Relaxed structures from a DFT study of the reaction O-H* + Hf(NEtMe)4 → O-Hf(NEtMe)3* + HNEtMe (first ligand exchange) on Ge(100)-(2×1), with one OH and one H on each dimer, and every OH on the same side of the row

They can include metastable forms and reference structures, such as a clean host or a free molecule. Learned potentials proposed many of the starting structures, and made any amorphous part.

A slab (Ge56H24O4), relaxed in r2SCAN+rVV10 with the first 32 atoms held:
84
Lattice="11.3135 0 0 0 11.3135 0 0 0 32.5" pbc="T T F"
H 3.679 0.85 6.012
H 9.329 0.845 6
H 4.81 1.982 6.005
H 10.466 1.981 6.005
H 0.845 3.673 6
H 6.507 3.678 6.011
H 1.98 4.81 6.005
H 7.639 4.811 6.005
H 3.673 6.502 6
H 9.335 6.507 6.012
H 4.809 7.637 6.005
H 10.467 7.639 6.005
H 0.85 9.335 6.012
H 6.502 9.33 6
H 1.982 10.467 6.005
H 7.637 10.466 6.005
Ge 2.828 0 6.94
Ge 8.485 0 6.94
Ge 0 2.828 6.94
Ge 5.657 2.828 6.94
Ge 2.828 5.657 6.94
Ge 8.485 5.657 6.94
Ge 0 8.485 6.94
Ge 5.657 8.485 6.94
Ge 1.414 1.414 8.354
Ge 7.071 1.414 8.354
Ge 4.243 4.243 8.354
Ge 9.899 4.243 8.354
Ge 1.414 7.071 8.354
Ge 7.071 7.071 8.354
Ge 4.243 9.899 8.354
Ge 9.899 9.899 8.354
Ge 11.293 0.021 9.76
Ge 8.507 2.809 9.758
Ge 2.807 2.851 9.76
Ge 0.018 5.636 9.759
Ge 5.636 5.678 9.759
Ge 2.849 8.465 9.759
Ge 8.465 8.506 9.76
Ge 5.675 11.293 9.759
Ge 4.243 1.416 11.092
Ge 7.076 4.246 11.091
Ge 9.899 7.072 11.091
Ge 1.417 9.902 11.092
Ge 9.898 1.415 11.248
Ge 1.41 4.24 11.248
Ge 4.243 7.072 11.248
Ge 7.067 9.896 11.247
Ge 5.671 2.822 12.454
Ge 8.494 5.654 12.465
Ge 0.013 8.476 12.455
Ge 2.836 11.312 12.464
Ge 8.481 -0.001 12.7
Ge 11.309 2.828 12.708
Ge 2.825 5.657 12.7
Ge 5.654 8.484 12.707
Ge 1.484 1.343 14.011
Ge 7.002 1.483 14.014
Ge 4.317 4.168 13.987
Ge 9.826 4.312 14.019
Ge 7.142 7 14.01
Ge 1.344 7.139 14.015
Ge 9.976 9.824 13.987
Ge 4.172 9.969 14.017
Ge 3.38 2.299 15.242
Ge 6.194 5.116 15.244
Ge 9.036 7.956 15.242
Ge 0.538 10.772 15.245
Ge 5.146 0.51 15.277
Ge 7.971 3.337 15.279
Ge 10.802 6.166 15.277
Ge 2.317 8.994 15.277
H 5.508 0.154 16.727
H 8.33 2.976 16.728
H 11.163 5.814 16.729
H 2.676 8.637 16.727
O 0.131 0.02 16.905
O 3.022 2.916 16.896
O 5.788 5.683 16.903
O 8.675 8.575 16.894
H 5.158 5.088 17.327
H 10.801 10.749 17.323
H 2.445 2.317 17.384
H 8.1 7.974 17.382

A slab (C12Ge56H56HfN4O4), relaxed in r2SCAN+rVV10 with the first 32 atoms held:
133
Lattice="11.3135 0 0 0 11.3135 0 0 0 32.5" pbc="T T F"
H 3.679 0.85 6.012
H 9.329 0.845 6
H 4.81 1.982 6.005
H 10.466 1.981 6.005
H 0.845 3.673 6
H 6.507 3.678 6.011
H 1.98 4.81 6.005
H 7.639 4.811 6.005
H 3.673 6.502 6
H 9.335 6.507 6.012
H 4.809 7.637 6.005
H 10.467 7.639 6.005
H 0.85 9.335 6.012
H 6.502 9.33 6
H 1.982 10.467 6.005
H 7.637 10.466 6.005
Ge 2.828 0 6.94
Ge 8.485 0 6.94
Ge 0 2.828 6.94
Ge 5.657 2.828 6.94
Ge 2.828 5.657 6.94
Ge 8.485 5.657 6.94
Ge 0 8.485 6.94
Ge 5.657 8.485 6.94
Ge 1.414 1.414 8.354
Ge 7.071 1.414 8.354
Ge 4.243 4.243 8.354
Ge 9.899 4.243 8.354
Ge 1.414 7.071 8.354
Ge 7.071 7.071 8.354
Ge 4.243 9.899 8.354
Ge 9.899 9.899 8.354
Ge 11.295 0.025 9.759
Ge 2.805 2.846 9.762
Ge 8.508 2.818 9.763
Ge 0.015 5.629 9.76
Ge 5.639 5.677 9.761
Ge 2.857 8.466 9.758
Ge 8.46 8.506 9.758
Ge 5.671 11.292 9.76
Ge 4.235 1.409 11.096
Ge 7.078 4.255 11.103
Ge 9.885 7.06 11.085
Ge 1.433 9.914 11.083
Ge 9.91 1.428 11.249
Ge 4.246 7.069 11.249
Ge 7.064 9.897 11.247
Ge 1.403 4.229 11.252
Ge 5.67 2.814 12.444
Ge 0.025 8.466 12.405
Ge 2.829 0.003 12.492
Ge 8.479 5.671 12.498
Ge 8.484 0.015 12.675
Ge -0.001 2.827 12.744
Ge 2.825 5.642 12.684
Ge 5.654 8.484 12.715
Ge 9.992 9.828 13.908
Ge 7.005 1.481 14.003
Ge 4.306 4.147 13.967
Ge 9.816 4.321 14.047
Ge 1.343 7.133 13.972
Ge 4.178 9.966 14.028
Ge 1.502 1.351 14.072
Ge 7.126 7.021 14.064
Ge 6.146 5.114 15.249
Ge 9.073 8.001 15.214
Ge 0.543 10.716 15.213
Ge 5.177 0.496 15.282
Ge 3.422 2.291 15.301
Ge 7.931 3.353 15.274
Ge 10.806 6.198 15.265
Ge 2.324 8.953 15.261
H 0.651 3.518 16.318
H 10.967 2.051 16.396
H 5.594 0.135 16.716
H 8.233 2.996 16.736
H 11.177 5.925 16.731
H 2.635 8.53 16.698
O 5.663 5.572 16.917
O 8.892 8.757 16.85
O 11.233 11.087 16.901
C 0.009 2.905 16.975
O 3.193 2.865 16.966
H 10.528 10.461 17.145
H 10.446 3.521 17.212
H 5.003 4.951 17.254
H 2.346 2.548 17.398
H 8.539 8.15 17.511
H 3.127 0.363 17.764
H 9.17 1.214 17.81
H 8.183 11.078 17.903
H 3.604 9.99 17.976
N 0.729 2.473 18.16
H 1.57 4.395 18.361
C 8.712 0.512 18.52
C 3.234 10.879 18.507
H 6.926 1.719 18.72
C 1.069 3.644 18.992
H 10.459 4.679 18.989
H 2.913 8.013 18.997
Hf 0.373 0.603 19.106
H 1.146 8.02 19.067
N 1.987 10.657 19.198
H 4.039 11.194 19.195
N 9.777 11.178 19.275
C 7.695 1.279 19.361
C 2.056 8.195 19.649
H 8.677 9.398 19.56
H 1.802 3.334 19.74
C 11.195 4.29 19.696
H 8.178 2.085 19.917
H 7.191 0.625 20.075
C 9.312 10.103 20.121
C 2.065 9.616 20.207
H 10.701 3.565 20.346
H 0.217 5.13 20.309
H 2.096 7.46 20.457
H 10.159 9.54 20.521
H 2.97 9.758 20.822
H 2.612 1.351 20.903
H 1.216 9.737 20.893
H 8.722 10.453 20.98
N 0.522 1.171 21.073
H 9.812 1.334 21.497
C 1.825 1.434 21.657
C 10.763 1.392 22.03
H 1.876 2.45 22.081
H 10.834 2.413 22.444
H 2.083 0.735 22.464
H 10.682 10.688 22.817
C 10.739 0.399 23.192
H 0.314 0.481 23.819
H 9.87 0.58 23.828

A slab (C12Ge56H56HfN4O4), relaxed in r2SCAN+rVV10 with the first 32 atoms held:
133
Lattice="11.3135 0 0 0 11.3135 0 0 0 32.5" pbc="T T F"
H 3.679 0.85 6.012
H 9.329 0.845 6
H 4.81 1.982 6.005
H 10.466 1.981 6.005
H 0.845 3.673 6
H 6.507 3.678 6.011
H 1.98 4.81 6.005
H 7.639 4.811 6.005
H 3.673 6.502 6
H 9.335 6.507 6.012
H 4.809 7.637 6.005
H 10.467 7.639 6.005
H 0.85 9.335 6.012
H 6.502 9.33 6
H 1.982 10.467 6.005
H 7.637 10.466 6.005
Ge 2.828 0 6.94
Ge 8.485 0 6.94
Ge 0 2.828 6.94
Ge 5.657 2.828 6.94
Ge 2.828 5.657 6.94
Ge 8.485 5.657 6.94
Ge 0 8.485 6.94
Ge 5.657 8.485 6.94
Ge 1.414 1.414 8.354
Ge 7.071 1.414 8.354
Ge 4.243 4.243 8.354
Ge 9.899 4.243 8.354
Ge 1.414 7.071 8.354
Ge 7.071 7.071 8.354
Ge 4.243 9.899 8.354
Ge 9.899 9.899 8.354
Ge 11.295 0.025 9.76
Ge 2.805 2.847 9.763
Ge 8.507 2.82 9.763
Ge 0.016 5.625 9.758
Ge 5.64 5.677 9.762
Ge 2.86 8.466 9.757
Ge 8.461 8.506 9.759
Ge 5.667 11.292 9.761
Ge 4.233 1.41 11.101
Ge 7.078 4.256 11.106
Ge 9.886 7.054 11.082
Ge 1.437 9.914 11.08
Ge 9.907 1.429 11.247
Ge 7.061 9.897 11.246
Ge 1.404 4.231 11.254
Ge 4.248 7.069 11.251
Ge 5.676 2.81 12.446
Ge 0.04 8.451 12.393
Ge 2.818 0.01 12.497
Ge 8.478 5.676 12.504
Ge 8.48 0.016 12.672
Ge 11.308 2.828 12.741
Ge 2.829 5.643 12.688
Ge 5.654 8.487 12.719
Ge 9.995 9.813 13.87
Ge 7.009 1.481 14.015
Ge 4.307 4.142 13.963
Ge 9.817 4.321 14.045
Ge 1.354 7.135 13.985
Ge 4.174 9.974 14.024
Ge 1.482 1.352 14.085
Ge 7.123 7.024 14.077
Ge 9.088 8.001 15.206
Ge 0.522 10.699 15.202
Ge 5.167 0.503 15.284
Ge 3.408 2.294 15.296
Ge 7.938 3.359 15.28
Ge 6.143 5.11 15.252
Ge 10.814 6.19 15.268
Ge 2.33 8.966 15.272
H 0.525 3.548 16.623
H 5.57 0.143 16.721
H 10.904 2.045 16.654
H 8.253 3.016 16.741
H 11.175 5.903 16.734
H 2.681 8.562 16.706
O 8.96 8.825 16.82
O 3.162 2.885 16.948
O 5.649 5.559 16.918
O 11.116 11 16.866
H 10.361 10.396 17.008
H 4.991 4.933 17.248
C 11.301 2.846 17.281
H 9.097 0.978 17.4
H 2.36 2.491 17.417
H 8.681 8.249 17.541
H 10.445 3.399 17.7
H 8 10.987 17.854
H 3.798 10.316 18.115
H 0.172 8.332 18.174
C 8.622 0.491 18.254
N 0.874 2.326 18.32
H 1.479 4.319 18.546
H 3.224 0.591 18.647
H 7.942 1.229 18.701
H 2.607 8.373 18.728
C 3.224 10.838 18.898
Hf 0.348 0.389 19.05
N 1.874 10.318 19.001
N 9.619 0.007 19.193
C 1.258 3.456 19.192
C 0.516 8.274 19.211
C 1.883 8.917 19.359
H 3.354 2.999 19.455
H 0.547 7.222 19.503
H 0.402 3.756 19.816
H 11.085 8.77 19.839
H 8.639 9.567 19.835
H 3.794 10.723 19.836
C 2.469 3.188 20.066
C 9.013 10.524 20.249
H 2.248 8.784 20.394
H 6.976 11.31 20.361
H 2.301 2.329 20.717
H 2.671 4.059 20.692
H 10.279 2.073 21.002
H 9.794 10.267 20.971
C 7.856 11.191 20.994
N 0.55 0.692 21.064
H 8.146 0.862 21.365
H 2.316 10.976 21.447
C 10.974 1.633 21.722
H 7.564 10.576 21.849
C 1.478 0.086 22.004
H 0.226 2.454 22.189
H 0.517 9.474 22.235
H 10.366 1.167 22.509
H 1.898 0.863 22.664
C 0.858 10.3 22.864
H 0.002 10.664 23.435
H 1.588 9.907 23.575

A slab (C12Ge56H56HfN4O4), relaxed in r2SCAN+rVV10 with the first 32 atoms held:
133
Lattice="11.3135 0 0 0 11.3135 0 0 0 32.5" pbc="T T F"
H 3.679 0.85 6.012
H 9.329 0.845 6
H 4.81 1.982 6.005
H 10.466 1.981 6.005
H 0.845 3.673 6
H 6.507 3.678 6.011
H 1.98 4.81 6.005
H 7.639 4.811 6.005
H 3.673 6.502 6
H 9.335 6.507 6.012
H 4.809 7.637 6.005
H 10.467 7.639 6.005
H 0.85 9.335 6.012
H 6.502 9.33 6
H 1.982 10.467 6.005
H 7.637 10.466 6.005
Ge 2.828 0 6.94
Ge 8.485 0 6.94
Ge 0 2.828 6.94
Ge 5.657 2.828 6.94
Ge 2.828 5.657 6.94
Ge 8.485 5.657 6.94
Ge 0 8.485 6.94
Ge 5.657 8.485 6.94
Ge 1.414 1.414 8.354
Ge 7.071 1.414 8.354
Ge 4.243 4.243 8.354
Ge 9.899 4.243 8.354
Ge 1.414 7.071 8.354
Ge 7.071 7.071 8.354
Ge 4.243 9.899 8.354
Ge 9.899 9.899 8.354
Ge 11.295 0.021 9.76
Ge 2.807 2.848 9.763
Ge 8.51 2.802 9.758
Ge 0.023 5.636 9.76
Ge 5.635 5.677 9.757
Ge 2.841 8.469 9.763
Ge 8.464 8.507 9.759
Ge 5.673 11.299 9.761
Ge 4.236 1.413 11.102
Ge 7.071 4.236 11.079
Ge 9.908 7.078 11.089
Ge 1.412 9.908 11.104
Ge 4.231 7.063 11.24
Ge 7.072 9.906 11.243
Ge 9.911 1.416 11.254
Ge 1.41 4.237 11.253
Ge 8.508 5.633 12.433
Ge 2.827 0.001 12.484
Ge 5.66 2.832 12.458
Ge 11.311 8.492 12.473
Ge 8.495 0.001 12.701
Ge 0.013 2.819 12.727
Ge 2.822 5.649 12.707
Ge 5.643 8.487 12.674
Ge 7.135 6.99 13.929
Ge 7.01 1.488 13.992
Ge 4.299 4.156 14.015
Ge 9.832 4.311 14.019
Ge 1.345 7.145 14.009
Ge 9.977 9.847 14.032
Ge 4.173 9.952 14.012
Ge 1.491 1.335 14.056
Ge 5.175 0.488 15.244
Ge 6.195 5.145 15.209
Ge 8.993 7.933 15.191
Ge 3.402 2.266 15.298
Ge 7.951 3.358 15.255
Ge 10.786 6.191 15.256
Ge 2.324 8.981 15.289
Ge 0.548 10.764 15.326
H 11.013 2.172 16.604
H 5.59 0.098 16.67
H 8.277 3.033 16.72
H 11.109 5.899 16.731
H 2.693 8.576 16.727
H 0.679 3.637 16.759
O 5.881 5.789 16.87
O 8.482 8.337 16.887
H 8.548 0.138 16.99
O 3.191 2.778 16.989
O 0.119 11.164 16.969
H 7.768 7.741 17.15
C 0.062 2.917 17.315
H 5.279 5.213 17.356
H 2.384 2.428 17.459
H 3.144 0.233 17.66
H 10.505 3.478 17.694
C 8.418 0.479 18.019
H 9.957 9.658 17.96
H 7.431 0.935 18.106
H 9.154 1.271 18.199
H 3.95 10.121 18.296
N 0.797 2.269 18.396
H 1.356 5.06 18.398
C 3.404 11.031 18.592
H 7.805 9.877 18.779
Hf 0.405 0.254 18.934
H 5.214 0.881 18.86
H 2.832 4.211 18.855
N 9.902 10.037 18.905
C 8.556 10.644 18.995
C 1.823 4.462 19.183
N 2.178 10.662 19.284
C 4.309 0.627 19.417
C 1.01 3.21 19.508
H 3.79 1.559 19.65
H 10.962 8.368 19.624
H 9.199 8.203 19.712
H 2.679 8.661 19.745
C 10.033 8.902 19.831
H 0.033 3.53 19.905
H 8.411 10.976 20.023
H 1.89 5.086 20.078
C 2.363 9.591 20.241
H 1.51 2.674 20.319
H 4.608 0.151 20.353
H 9.249 1.565 20.428
H 1.433 9.386 20.778
N 11.099 0.711 20.889
H 10.058 9.277 20.854
H 3.118 9.832 21.003
C 9.894 1.408 21.3
H 1.732 0.389 21.633
H 10.158 2.421 21.655
C 0.741 0.678 21.986
H 8.831 11.014 22.142
C 9.087 0.729 22.408
H 0.84 1.673 22.453
H 8.16 1.275 22.598
H 0.461 11.292 22.787
H 9.648 0.697 23.343

A slab (C12Ge56H56HfN4O4), relaxed in r2SCAN+rVV10 with the first 32 atoms held:
133
Lattice="11.3135 0 0 0 11.3135 0 0 0 32.5" pbc="T T F"
H 3.678 0.85 6.012
H 9.329 0.845 6
H 4.81 1.982 6.005
H 10.466 1.981 6.005
H 0.845 3.673 6
H 6.507 3.678 6.011
H 1.98 4.81 6.005
H 7.639 4.81 6.005
H 3.673 6.502 6
H 9.335 6.507 6.012
H 4.809 7.638 6.005
H 10.467 7.639 6.005
H 0.85 9.335 6.012
H 6.502 9.33 6
H 1.982 10.467 6.005
H 7.637 10.466 6.005
Ge 2.828 0 6.94
Ge 8.485 0 6.94
Ge 0 2.828 6.94
Ge 5.657 2.828 6.94
Ge 2.828 5.657 6.94
Ge 8.485 5.657 6.94
Ge 0 8.485 6.94
Ge 5.657 8.485 6.94
Ge 1.414 1.414 8.354
Ge 7.071 1.414 8.354
Ge 4.243 4.243 8.354
Ge 9.899 4.243 8.354
Ge 1.414 7.071 8.354
Ge 7.071 7.071 8.354
Ge 4.243 9.899 8.354
Ge 9.899 9.899 8.354
Ge 11.294 0.026 9.757
Ge 2.803 2.849 9.761
Ge 8.507 2.82 9.764
Ge 0.015 5.627 9.761
Ge 5.642 5.676 9.762
Ge 2.861 8.465 9.756
Ge 8.462 8.503 9.76
Ge 5.666 11.292 9.762
Ge 4.227 1.411 11.097
Ge 7.081 4.258 11.109
Ge 9.887 7.055 11.089
Ge 1.436 9.915 11.074
Ge 9.908 1.429 11.246
Ge 4.249 7.065 11.25
Ge 7.061 9.891 11.244
Ge 1.405 4.232 11.257
Ge 5.668 2.813 12.44
Ge 0.041 8.461 12.393
Ge 2.812 0.011 12.494
Ge 8.483 5.671 12.514
Ge 8.483 0.01 12.665
Ge 11.309 2.828 12.743
Ge 2.831 5.644 12.693
Ge 5.654 8.48 12.718
Ge 9.999 9.82 13.877
Ge 7.004 1.474 13.988
Ge 4.311 4.142 13.974
Ge 1.353 7.144 13.98
Ge 4.169 9.97 14.011
Ge 1.478 1.353 14.088
Ge 9.825 4.315 14.061
Ge 7.124 7.018 14.083
Ge 9.088 8.006 15.204
Ge 0.514 10.715 15.23
Ge 5.172 0.49 15.267
Ge 3.413 2.283 15.292
Ge 7.939 3.327 15.272
Ge 6.156 5.097 15.264
Ge 10.821 6.198 15.271
Ge 2.326 8.976 15.27
H 5.587 0.116 16.697
H 8.235 2.92 16.719
H 11.212 5.936 16.733
H 2.704 8.555 16.69
O 8.965 8.86 16.798
O 3.16 2.867 16.948
O 5.675 5.549 16.933
O 11.123 11.038 16.899
H 10.862 2.293 17.015
H 10.361 10.44 17.039
H 0.618 3.687 17.098
H 5.013 4.93 17.269
H 2.41 2.416 17.431
H 8.637 8.329 17.532
H 9.096 1.067 17.712
C 0.047 2.974 17.717
H 9.654 4.307 17.836
H 8.035 11.001 17.952
H 3.606 0.516 18.295
H 1.519 7.964 18.399
H 3.64 9.289 18.404
C 8.666 0.419 18.479
N 0.979 2.194 18.54
C 10.311 3.751 18.507
H 2.054 3.968 18.982
H 0.057 8.735 19.024
N 1.758 9.977 19.045
Hf 0.428 0.232 19.131
H 7.996 1.043 19.095
H 9.689 3.078 19.103
H 10.775 4.474 19.18
C 1.143 8.669 19.159
C 3.192 9.906 19.204
C 3.832 11.28 19.214
N 9.707 11.122 19.284
H 4.918 11.21 19.301
H 7.594 9.295 19.351
C 1.686 3.066 19.489
H 9.1 8.382 19.607
H 2.549 2.547 19.904
H 3.463 0.553 20.058
H 1.331 8.209 20.143
C 8.412 9.107 20.051
H 3.443 9.382 20.144
H 1.058 3.384 20.327
C 9.151 10.395 20.415
H 7.979 8.647 20.942
H 8.454 11.047 20.97
H 10.437 1.921 21.075
H 9.964 10.151 21.106
N 0.664 0.491 21.154
H 1.963 10.249 21.577
C 11.091 1.438 21.807
C 1.432 11.037 22.115
H 3.127 1.072 22.27
H 0.315 2.235 22.337
H 10.442 0.938 22.543
H 0.747 10.532 22.82
C 2.437 0.539 22.928
H 1.945 1.275 23.565
H 3.023 11.197 23.576

A slab (C9Ge56H47HfN3O4), relaxed in r2SCAN+rVV10 with the first 32 atoms held:
120
Lattice="11.3135 0 0 0 11.3135 0 0 0 32.5" pbc="T T F"
H 3.679 0.85 6.012
H 9.329 0.845 6
H 4.81 1.982 6.005
H 10.466 1.981 6.005
H 0.845 3.673 6
H 6.507 3.678 6.011
H 1.98 4.81 6.005
H 7.639 4.811 6.005
H 3.673 6.502 6
H 9.335 6.507 6.012
H 4.809 7.637 6.005
H 10.467 7.639 6.005
H 0.85 9.335 6.012
H 6.502 9.33 6
H 1.982 10.467 6.005
H 7.637 10.466 6.005
Ge 2.828 0 6.94
Ge 8.485 0 6.94
Ge 0 2.828 6.94
Ge 5.657 2.828 6.94
Ge 2.828 5.657 6.94
Ge 8.485 5.657 6.94
Ge 0 8.485 6.94
Ge 5.657 8.485 6.94
Ge 1.414 1.414 8.354
Ge 7.071 1.414 8.354
Ge 4.243 4.243 8.354
Ge 9.899 4.243 8.354
Ge 1.414 7.071 8.354
Ge 7.071 7.071 8.354
Ge 4.243 9.899 8.354
Ge 9.899 9.899 8.354
Ge 11.292 0.018 9.763
Ge 8.502 2.795 9.754
Ge 2.81 2.851 9.762
Ge 0.032 5.641 9.758
Ge 5.633 5.677 9.76
Ge 2.835 8.464 9.761
Ge 8.465 8.51 9.76
Ge 5.68 11.304 9.761
Ge 4.251 1.428 11.1
Ge 7.059 4.22 11.078
Ge 9.919 7.086 11.083
Ge 1.401 9.891 11.105
Ge 4.227 7.066 11.244
Ge 7.076 9.914 11.247
Ge 9.893 1.406 11.251
Ge 1.423 4.248 11.254
Ge 8.526 5.61 12.388
Ge 2.856 11.292 12.44
Ge 5.645 2.849 12.501
Ge 11.29 8.504 12.507
Ge 8.482 0.004 12.732
Ge 0.002 2.825 12.686
Ge 2.826 5.663 12.733
Ge 5.645 8.493 12.667
Ge 7.17 6.98 13.848
Ge 1.506 1.337 13.945
Ge 6.992 1.497 14.032
Ge 9.845 4.313 13.996
Ge 1.327 7.147 14.032
Ge 4.185 9.968 14.018
Ge 4.301 4.19 14.092
Ge 9.936 9.837 14.098
Ge 6.285 5.154 15.2
Ge 8.947 7.882 15.238
Ge 0.572 10.815 15.246
Ge 5.142 0.512 15.296
Ge 3.336 2.267 15.278
Ge 8.007 3.344 15.28
Ge 10.785 6.165 15.285
Ge 2.318 9.005 15.272
H 5.504 0.134 16.741
H 8.374 3.002 16.728
H 11.139 5.777 16.729
H 2.685 8.661 16.724
O 8.201 8.093 16.812
O 0.343 0.217 16.89
O 2.798 2.7 16.933
O 6.096 5.816 16.913
H 5.277 6.323 17.041
H 2.101 2.093 17.218
H 11.187 10.942 17.492
H 3.291 6.109 17.683
H 7.946 10.864 17.947
Hf 7.371 7.226 18.385
H 9.786 9.296 18.386
H 3.981 9.13 18.531
H 9.302 0.451 18.65
H 6.734 4.167 18.695
C 3.162 6.374 18.738
H 2.576 7.293 18.783
C 8.551 10.992 18.849
H 8.305 3.417 18.917
N 5.383 7.561 18.909
H 5.638 9.641 18.857
H 10.256 4.744 19.017
N 8.286 5.512 19.041
C 4.877 8.903 19.126
H 2.576 5.576 19.198
H 10.132 6.499 19.231
C 9.194 9.66 19.236
C 7.654 4.227 19.286
H 5.029 5.568 19.416
C 9.668 5.545 19.492
C 4.507 6.531 19.45
H 7.903 0.051 19.645
N 8.232 8.635 19.601
H 9.898 9.82 20.068
H 4.616 9.068 20.183
H 4.311 6.737 20.516
H 9.768 5.427 20.579
C 7.325 3.961 20.754
H 6.831 2.994 20.868
C 7.822 8.73 20.99
H 6.659 4.735 21.143
H 7.085 7.956 21.223
H 7.356 9.697 21.232
H 8.224 3.95 21.371
H 8.671 8.594 21.676

A slab (C9Ge56H47HfN3O4), relaxed in r2SCAN+rVV10 with the first 32 atoms held:
120
Lattice="11.3135 0 0 0 11.3135 0 0 0 32.5" pbc="T T F"
H 3.679 0.85 6.012
H 9.329 0.845 6
H 4.81 1.982 6.005
H 10.466 1.981 6.005
H 0.845 3.673 6
H 6.507 3.678 6.011
H 1.98 4.81 6.005
H 7.639 4.811 6.005
H 3.673 6.502 6
H 9.335 6.507 6.012
H 4.809 7.637 6.005
H 10.467 7.639 6.005
H 0.85 9.335 6.012
H 6.502 9.33 6
H 1.982 10.467 6.005
H 7.637 10.466 6.005
Ge 2.828 0 6.94
Ge 8.485 0 6.94
Ge 0 2.828 6.94
Ge 5.657 2.828 6.94
Ge 2.828 5.657 6.94
Ge 8.485 5.657 6.94
Ge 0 8.485 6.94
Ge 5.657 8.485 6.94
Ge 1.414 1.414 8.354
Ge 7.071 1.414 8.354
Ge 4.243 4.243 8.354
Ge 9.899 4.243 8.354
Ge 1.414 7.071 8.354
Ge 7.071 7.071 8.354
Ge 4.243 9.899 8.354
Ge 9.899 9.899 8.354
Ge 11.292 0.018 9.763
Ge 8.502 2.795 9.756
Ge 2.809 2.851 9.762
Ge 0.031 5.642 9.759
Ge 5.633 5.677 9.76
Ge 2.835 8.464 9.762
Ge 8.465 8.51 9.76
Ge 5.68 11.304 9.761
Ge 4.249 1.427 11.099
Ge 7.059 4.222 11.08
Ge 9.918 7.087 11.084
Ge 1.398 9.891 11.107
Ge 4.228 7.066 11.245
Ge 7.076 9.913 11.248
Ge 9.892 1.404 11.253
Ge 1.422 4.247 11.254
Ge 8.525 5.614 12.392
Ge 2.853 11.292 12.44
Ge 5.642 2.847 12.499
Ge 11.286 8.504 12.511
Ge 8.482 0.002 12.736
Ge 0.001 2.825 12.686
Ge 2.825 5.663 12.732
Ge 5.646 8.492 12.669
Ge 1.502 1.336 13.947
Ge 7.169 6.981 13.858
Ge 6.99 1.498 14.029
Ge 9.845 4.314 13.995
Ge 1.328 7.147 14.032
Ge 4.185 9.969 14.016
Ge 4.297 4.186 14.089
Ge 9.931 9.832 14.108
Ge 6.277 5.151 15.197
Ge 0.572 10.813 15.25
Ge 5.142 0.511 15.295
Ge 3.333 2.265 15.28
Ge 8.004 3.344 15.275
Ge 10.79 6.161 15.286
Ge 8.948 7.874 15.258
Ge 2.32 9.005 15.273
H 5.508 0.127 16.738
H 8.375 2.999 16.721
H 11.157 5.768 16.724
H 2.69 8.664 16.725
O 8.22 8.066 16.844
O 0.349 0.217 16.896
O 2.788 2.698 16.933
O 6.079 5.808 16.908
H 5.287 6.361 17.027
H 2.082 2.099 17.21
H 11.271 10.914 17.525
H 3.246 6.169 17.673
H 9.202 9.763 18.337
Hf 7.385 7.165 18.397
H 4.039 9.165 18.559
H 6.615 4.127 18.679
C 3.134 6.426 18.732
H 10.168 4.553 18.776
H 2.574 7.361 18.793
H 8.149 3.303 18.891
N 5.392 7.543 18.883
H 5.719 9.614 18.854
N 8.241 5.397 18.994
C 4.939 8.9 19.132
H 2.53 5.641 19.191
H 10.14 6.283 19.161
C 7.544 4.147 19.258
C 9.645 5.328 19.358
H 4.981 5.558 19.381
C 4.49 6.537 19.429
C 9.115 9.625 19.417
N 8.261 8.491 19.687
H 10.129 9.509 19.829
H 8.702 10.553 19.845
H 4.708 9.06 20.196
H 9.801 5.098 20.421
H 4.314 6.74 20.5
C 7.222 3.921 20.734
H 6.708 2.967 20.875
H 6.575 4.716 21.112
C 7.903 8.368 21.092
H 7.152 7.572 21.191
H 8.126 3.905 21.345
H 7.41 9.293 21.437
H 9.575 7.136 21.704
C 9.072 8.051 22.022
H 9.806 8.858 22.03
H 8.721 7.914 23.047
